Relaxed structures from a DFT study of H2 adsorbed on bare α-quartz SiO2(0001), closed by siloxane bridges

They can include metastable forms and reference structures, such as a clean host or a free molecule. Learned potentials proposed many of the starting structures, and made any amorphous part.

A slab (H16O77Si35), relaxed in r2SCAN+rVV10 with the first 56 atoms held:
128
Lattice="12.8783 0 0 -6.4392 11.153 0 0 0 25" pbc="T T F"
O 4.898 0.035 5
H 0.004 0.703 5.009
O 0.299 1.628 5
H 8.283 2.296 5.009
O 8.578 3.221 5
H 3.683 3.89 5.009
O 3.978 4.815 5
H -0.916 5.483 5.009
O -0.621 6.408 5
H 7.363 7.076 5.009
O 7.658 8.001 5
H 2.764 8.669 5.009
O 3.058 9.595 5
H -1.836 10.263 5.009
H 6.634 0.006 5.192
H 2.035 1.599 5.192
H 10.314 3.192 5.192
H 5.714 4.786 5.192
H 1.115 6.379 5.192
H -3.485 7.972 5.192
H 4.794 9.565 5.192
O 7.541 0.274 5.441
O 2.942 1.867 5.441
O -1.658 3.46 5.441
O 6.621 5.053 5.441
O 2.022 6.647 5.441
O -2.578 8.24 5.441
O 5.701 9.833 5.441
Si 4.106 0.968 6.098
Si -0.493 2.562 6.098
Si 7.786 4.155 6.098
Si 3.187 5.748 6.098
Si -1.413 7.341 6.098
Si 6.866 8.935 6.098
Si 2.267 10.528 6.098
O 9.677 0.513 6.697
O 5.077 2.107 6.697
O 0.478 3.7 6.697
O 8.757 5.293 6.697
O 4.157 6.887 6.697
O -0.442 8.48 6.697
O -5.042 10.073 6.697
O -0.869 1.538 7.291
O 7.41 3.131 7.291
O 2.81 4.724 7.291
O -1.789 6.317 7.291
O 6.49 7.911 7.291
O 1.891 9.504 7.291
O -2.709 11.097 7.291
Si 10.744 0.739 7.89
Si 6.144 2.333 7.89
Si 1.545 3.926 7.89
Si -3.054 5.519 7.89
Si 5.224 7.113 7.89
Si 0.625 8.706 7.89
Si -3.974 10.299 7.89
O 6.543 0.881 8.457
O 1.944 2.473 8.457
O 10.224 4.066 8.456
O 5.624 5.661 8.457
O 1.025 7.254 8.457
O -3.574 8.847 8.457
O 4.705 10.44 8.457
O 10.154 1.574 9.134
O 5.554 3.168 9.134
O 0.954 4.761 9.134
O -3.643 6.354 9.134
O 4.633 7.948 9.133
O 0.035 9.541 9.134
O -4.565 11.133 9.133
Si 1.861 1.481 9.718
Si 10.141 3.074 9.718
Si 5.542 4.669 9.719
Si 0.942 6.261 9.718
Si -3.656 7.855 9.719
Si 4.621 9.448 9.719
Si 0.022 11.041 9.718
O 7.705 0.242 10.688
O 0.549 1.586 10.667
O 3.104 1.834 10.688
O 8.829 3.18 10.667
O -1.494 3.429 10.688
O 4.229 4.775 10.668
O 6.785 5.024 10.689
O -0.371 6.367 10.668
O 2.185 6.616 10.689
O 7.91 7.96 10.668
O -2.413 8.211 10.689
O 3.309 9.554 10.668
O 5.865 9.802 10.689
O -1.29 11.146 10.668
Si 7.832 0.318 12.303
Si 0.507 1.433 12.293
Si 3.231 1.91 12.303
Si 8.787 3.026 12.292
Si -1.368 3.505 12.304
Si 4.187 4.62 12.293
Si 6.912 5.098 12.305
Si -0.413 6.213 12.293
Si 2.312 6.691 12.304
Si 7.867 7.806 12.293
Si -2.287 8.285 12.304
Si 3.267 9.399 12.293
Si 5.992 9.877 12.304
Si -1.332 10.993 12.293
O 8.864 1.475 12.707
O 4.265 3.067 12.703
O -0.336 4.662 12.707
O 7.943 6.254 12.708
O 3.343 7.848 12.707
O -1.255 9.442 12.707
O -5.855 11.035 12.707
O 3.76 0.495 12.855
O 6.378 0.601 12.931
O -0.84 2.088 12.854
O 1.778 2.192 12.933
O 7.439 3.68 12.852
O 10.057 3.785 12.933
O 2.84 5.274 12.854
O 5.458 5.377 12.936
O -1.759 6.869 12.854
O 0.858 6.971 12.934
O 6.52 8.461 12.855
O -3.741 8.565 12.934
O 1.92 10.055 12.854
O 4.538 10.157 12.934
H 5.847 2.532 15.047
H 5.729 2.608 15.776

A slab (H16O77Si35), relaxed in r2SCAN+rVV10 with the first 56 atoms held:
128
Lattice="12.8783 0 0 -6.4392 11.153 0 0 0 25" pbc="T T F"
O 4.898 0.035 5
H 0.004 0.703 5.009
O 0.299 1.628 5
H 8.283 2.296 5.009
O 8.578 3.221 5
H 3.683 3.89 5.009
O 3.978 4.815 5
H -0.916 5.483 5.009
O -0.621 6.408 5
H 7.363 7.076 5.009
O 7.658 8.001 5
H 2.764 8.669 5.009
O 3.058 9.595 5
H -1.836 10.263 5.009
H 6.634 0.006 5.192
H 2.035 1.599 5.192
H 10.314 3.192 5.192
H 5.714 4.786 5.192
H 1.115 6.379 5.192
H -3.485 7.972 5.192
H 4.794 9.565 5.192
O 7.541 0.274 5.441
O 2.942 1.867 5.441
O -1.658 3.46 5.441
O 6.621 5.053 5.441
O 2.022 6.647 5.441
O -2.578 8.24 5.441
O 5.701 9.833 5.441
Si 4.106 0.968 6.098
Si -0.493 2.562 6.098
Si 7.786 4.155 6.098
Si 3.187 5.748 6.098
Si -1.413 7.341 6.098
Si 6.866 8.935 6.098
Si 2.267 10.528 6.098
O 9.677 0.513 6.697
O 5.077 2.107 6.697
O 0.478 3.7 6.697
O 8.757 5.293 6.697
O 4.157 6.887 6.697
O -0.442 8.48 6.697
O -5.042 10.073 6.697
O -0.869 1.538 7.291
O 7.41 3.131 7.291
O 2.81 4.724 7.291
O -1.789 6.317 7.291
O 6.49 7.911 7.291
O 1.891 9.504 7.291
O -2.709 11.097 7.291
Si 10.744 0.739 7.89
Si 6.144 2.333 7.89
Si 1.545 3.926 7.89
Si -3.054 5.519 7.89
Si 5.224 7.113 7.89
Si 0.625 8.706 7.89
Si -3.974 10.299 7.89
O 6.544 0.881 8.457
O 1.944 2.473 8.457
O 10.224 4.066 8.457
O 5.623 5.66 8.457
O 1.025 7.253 8.457
O -3.574 8.846 8.456
O 4.705 10.44 8.457
O 10.154 1.574 9.134
O 5.553 3.168 9.133
O 0.955 4.761 9.134
O -3.644 6.354 9.134
O 4.634 7.948 9.134
O 0.035 9.541 9.134
O -4.564 11.134 9.134
Si 1.862 1.481 9.718
Si 10.141 3.074 9.718
Si 5.54 4.668 9.718
Si 0.942 6.261 9.718
Si -3.657 7.855 9.718
Si 4.621 9.448 9.719
Si 0.022 11.041 9.719
O 7.705 0.244 10.689
O 0.549 1.586 10.668
O 3.105 1.836 10.689
O 8.829 3.18 10.668
O -1.494 3.429 10.689
O 4.228 4.774 10.668
O 6.784 5.021 10.688
O -0.371 6.366 10.668
O 2.185 6.617 10.689
O 7.909 7.961 10.667
O -2.414 8.21 10.689
O 3.309 9.553 10.668
O 5.865 9.803 10.689
O -1.29 11.146 10.668
Si 7.831 0.319 12.304
Si 0.507 1.433 12.293
Si 3.232 1.912 12.304
Si 8.786 3.027 12.293
Si -1.367 3.505 12.304
Si 4.186 4.621 12.293
Si 6.911 5.098 12.303
Si -0.413 6.213 12.293
Si 2.311 6.692 12.304
Si 7.866 7.807 12.292
Si -2.288 8.285 12.304
Si 3.267 9.4 12.293
Si 5.991 9.878 12.304
Si -1.333 10.993 12.293
O 8.863 1.476 12.708
O 4.263 3.069 12.707
O -0.337 4.662 12.708
O 7.944 6.255 12.703
O 3.343 7.849 12.708
O -1.256 9.442 12.708
O -5.856 11.035 12.708
O 3.76 0.496 12.855
O 6.377 0.599 12.934
O -0.84 2.089 12.854
O 1.778 2.192 12.934
O 7.44 3.683 12.855
O 10.057 3.786 12.933
O 2.84 5.276 12.854
O 5.457 5.379 12.933
O -1.761 6.868 12.853
O 0.857 6.972 12.934
O 6.519 8.461 12.854
O -3.742 8.564 12.934
O 1.92 10.056 12.855
O 4.537 10.158 12.934
H 9.548 5.742 15.089
H 9.417 5.831 15.815

A slab (H16O77Si35), relaxed in r2SCAN+rVV10 with the first 56 atoms held:
128
Lattice="12.8783 0 0 -6.4392 11.153 0 0 0 25" pbc="T T F"
O 4.898 0.035 5
H 0.004 0.703 5.009
O 0.299 1.628 5
H 8.283 2.296 5.009
O 8.578 3.221 5
H 3.683 3.89 5.009
O 3.978 4.815 5
H -0.916 5.483 5.009
O -0.621 6.408 5
H 7.363 7.076 5.009
O 7.658 8.001 5
H 2.764 8.669 5.009
O 3.058 9.595 5
H -1.836 10.263 5.009
H 6.634 0.006 5.192
H 2.035 1.599 5.192
H 10.314 3.192 5.192
H 5.714 4.786 5.192
H 1.115 6.379 5.192
H -3.485 7.972 5.192
H 4.794 9.565 5.192
O 7.541 0.274 5.441
O 2.942 1.867 5.441
O -1.658 3.46 5.441
O 6.621 5.053 5.441
O 2.022 6.647 5.441
O -2.578 8.24 5.441
O 5.701 9.833 5.441
Si 4.106 0.968 6.098
Si -0.493 2.562 6.098
Si 7.786 4.155 6.098
Si 3.187 5.748 6.098
Si -1.413 7.341 6.098
Si 6.866 8.935 6.098
Si 2.267 10.528 6.098
O 9.677 0.513 6.697
O 5.077 2.107 6.697
O 0.478 3.7 6.697
O 8.757 5.293 6.697
O 4.157 6.887 6.697
O -0.442 8.48 6.697
O -5.042 10.073 6.697
O -0.869 1.538 7.291
O 7.41 3.131 7.291
O 2.81 4.724 7.291
O -1.789 6.317 7.291
O 6.49 7.911 7.291
O 1.891 9.504 7.291
O -2.709 11.097 7.291
Si 10.744 0.739 7.89
Si 6.144 2.333 7.89
Si 1.545 3.926 7.89
Si -3.054 5.519 7.89
Si 5.224 7.113 7.89
Si 0.625 8.706 7.89
Si -3.974 10.299 7.89
O 6.544 0.88 8.456
O 1.944 2.473 8.456
O 10.223 4.066 8.456
O 5.625 5.66 8.455
O 1.024 7.253 8.456
O -3.574 8.846 8.456
O 4.705 10.44 8.456
O 10.153 1.574 9.134
O 5.554 3.168 9.134
O 0.955 4.761 9.134
O -3.644 6.354 9.134
O 4.634 7.947 9.134
O 0.035 9.541 9.134
O -4.566 11.133 9.133
Si 1.861 1.481 9.717
Si 10.14 3.074 9.718
Si 5.542 4.669 9.717
Si 0.941 6.261 9.718
Si -3.657 7.854 9.718
Si 4.622 9.448 9.718
Si 0.022 11.041 9.718
O 7.705 0.243 10.687
O 0.549 1.587 10.667
O 3.105 1.834 10.687
O 8.828 3.179 10.667
O -1.495 3.43 10.689
O 4.228 4.777 10.665
O 6.785 5.023 10.688
O -0.371 6.367 10.667
O 2.184 6.617 10.688
O 7.909 7.959 10.667
O -2.414 8.211 10.688
O 3.31 9.554 10.667
O 5.866 9.803 10.688
O -1.29 11.147 10.667
Si 7.832 0.318 12.302
Si 0.507 1.434 12.292
Si 3.232 1.912 12.302
Si 8.786 3.027 12.292
Si -1.368 3.505 12.303
Si 4.186 4.621 12.289
Si 6.91 5.098 12.303
Si -0.413 6.214 12.292
Si 2.311 6.692 12.303
Si 7.866 7.806 12.292
Si -2.288 8.286 12.303
Si 3.267 9.399 12.292
Si 5.992 9.879 12.303
Si -1.333 10.993 12.292
O 8.862 1.475 12.707
O 4.265 3.069 12.699
O -0.337 4.662 12.707
O 7.942 6.255 12.707
O 3.343 7.848 12.706
O -1.256 9.442 12.707
O -5.855 11.036 12.706
O 3.76 0.496 12.854
O 6.378 0.599 12.932
O -0.839 2.089 12.854
O 1.778 2.193 12.932
O 7.438 3.681 12.854
O 10.056 3.785 12.933
O 2.839 5.274 12.852
O 5.456 5.378 12.933
O -1.76 6.869 12.854
O 0.857 6.972 12.933
O 6.52 8.462 12.854
O -3.742 8.565 12.933
O 1.92 10.055 12.853
O 4.538 10.158 12.933
H 5.526 2.18 15.197
H 5.207 2.208 15.867

A slab (H16O77Si35), relaxed in r2SCAN+rVV10 with the first 56 atoms held:
128
Lattice="12.8783 0 0 -6.4392 11.153 0 0 0 25" pbc="T T F"
O 4.898 0.035 5
H 0.004 0.703 5.009
O 0.299 1.628 5
H 8.283 2.296 5.009
O 8.578 3.221 5
H 3.683 3.89 5.009
O 3.978 4.815 5
H -0.916 5.483 5.009
O -0.621 6.408 5
H 7.363 7.076 5.009
O 7.658 8.001 5
H 2.764 8.669 5.009
O 3.058 9.595 5
H -1.836 10.263 5.009
H 6.634 0.006 5.192
H 2.035 1.599 5.192
H 10.314 3.192 5.192
H 5.714 4.786 5.192
H 1.115 6.379 5.192
H -3.485 7.972 5.192
H 4.794 9.565 5.192
O 7.541 0.274 5.441
O 2.942 1.867 5.441
O -1.658 3.46 5.441
O 6.621 5.053 5.441
O 2.022 6.647 5.441
O -2.578 8.24 5.441
O 5.701 9.833 5.441
Si 4.106 0.968 6.098
Si -0.493 2.562 6.098
Si 7.786 4.155 6.098
Si 3.187 5.748 6.098
Si -1.413 7.341 6.098
Si 6.866 8.935 6.098
Si 2.267 10.528 6.098
O 9.677 0.513 6.697
O 5.077 2.107 6.697
O 0.478 3.7 6.697
O 8.757 5.293 6.697
O 4.157 6.887 6.697
O -0.442 8.48 6.697
O -5.042 10.073 6.697
O -0.869 1.538 7.291
O 7.41 3.131 7.291
O 2.81 4.724 7.291
O -1.789 6.317 7.291
O 6.49 7.911 7.291
O 1.891 9.504 7.291
O -2.709 11.097 7.291
Si 10.744 0.739 7.89
Si 6.144 2.333 7.89
Si 1.545 3.926 7.89
Si -3.054 5.519 7.89
Si 5.224 7.113 7.89
Si 0.625 8.706 7.89
Si -3.974 10.299 7.89
O 6.544 0.88 8.457
O 1.945 2.473 8.456
O 10.223 4.066 8.456
O 5.624 5.66 8.456
O 1.026 7.253 8.456
O -3.575 8.846 8.456
O 4.705 10.44 8.457
O 10.153 1.574 9.134
O 5.554 3.168 9.134
O 0.955 4.761 9.134
O -3.644 6.354 9.134
O 4.634 7.947 9.134
O 0.035 9.541 9.134
O -4.564 11.134 9.134
Si 1.862 1.481 9.718
Si 10.14 3.074 9.718
Si 5.541 4.668 9.718
Si 0.942 6.261 9.718
Si -3.657 7.854 9.718
Si 4.622 9.448 9.719
Si 0.022 11.041 9.718
O 7.705 0.243 10.689
O 0.55 1.586 10.667
O 3.106 1.837 10.688
O 8.828 3.18 10.668
O -1.494 3.429 10.688
O 4.229 4.774 10.667
O 6.784 5.023 10.689
O -0.371 6.369 10.666
O 2.185 6.616 10.689
O 7.908 7.96 10.667
O -2.414 8.21 10.689
O 3.309 9.553 10.668
O 5.865 9.803 10.689
O -1.29 11.146 10.668
Si 7.831 0.319 12.304
Si 0.507 1.433 12.292
Si 3.232 1.912 12.302
Si 8.786 3.027 12.293
Si -1.368 3.505 12.303
Si 4.186 4.62 12.292
Si 6.911 5.099 12.304
Si -0.413 6.214 12.291
Si 2.311 6.692 12.304
Si 7.866 7.807 12.292
Si -2.288 8.285 12.304
Si 3.267 9.4 12.293
Si 5.991 9.879 12.304
Si -1.333 10.993 12.293
O 8.862 1.476 12.708
O 4.263 3.069 12.707
O -0.335 4.662 12.703
O 7.942 6.255 12.707
O 3.343 7.848 12.707
O -1.257 9.441 12.708
O -5.855 11.035 12.707
O 3.759 0.496 12.854
O 6.377 0.598 12.934
O -0.84 2.088 12.853
O 1.778 2.194 12.932
O 7.439 3.683 12.854
O 10.057 3.786 12.933
O 2.839 5.275 12.855
O 5.457 5.378 12.934
O -1.76 6.868 12.853
O 0.857 6.971 12.934
O 6.519 8.462 12.854
O -3.742 8.565 12.934
O 1.92 10.056 12.854
O 4.537 10.158 12.934
H 0.716 3.612 15.292
H 0.306 3.509 15.902
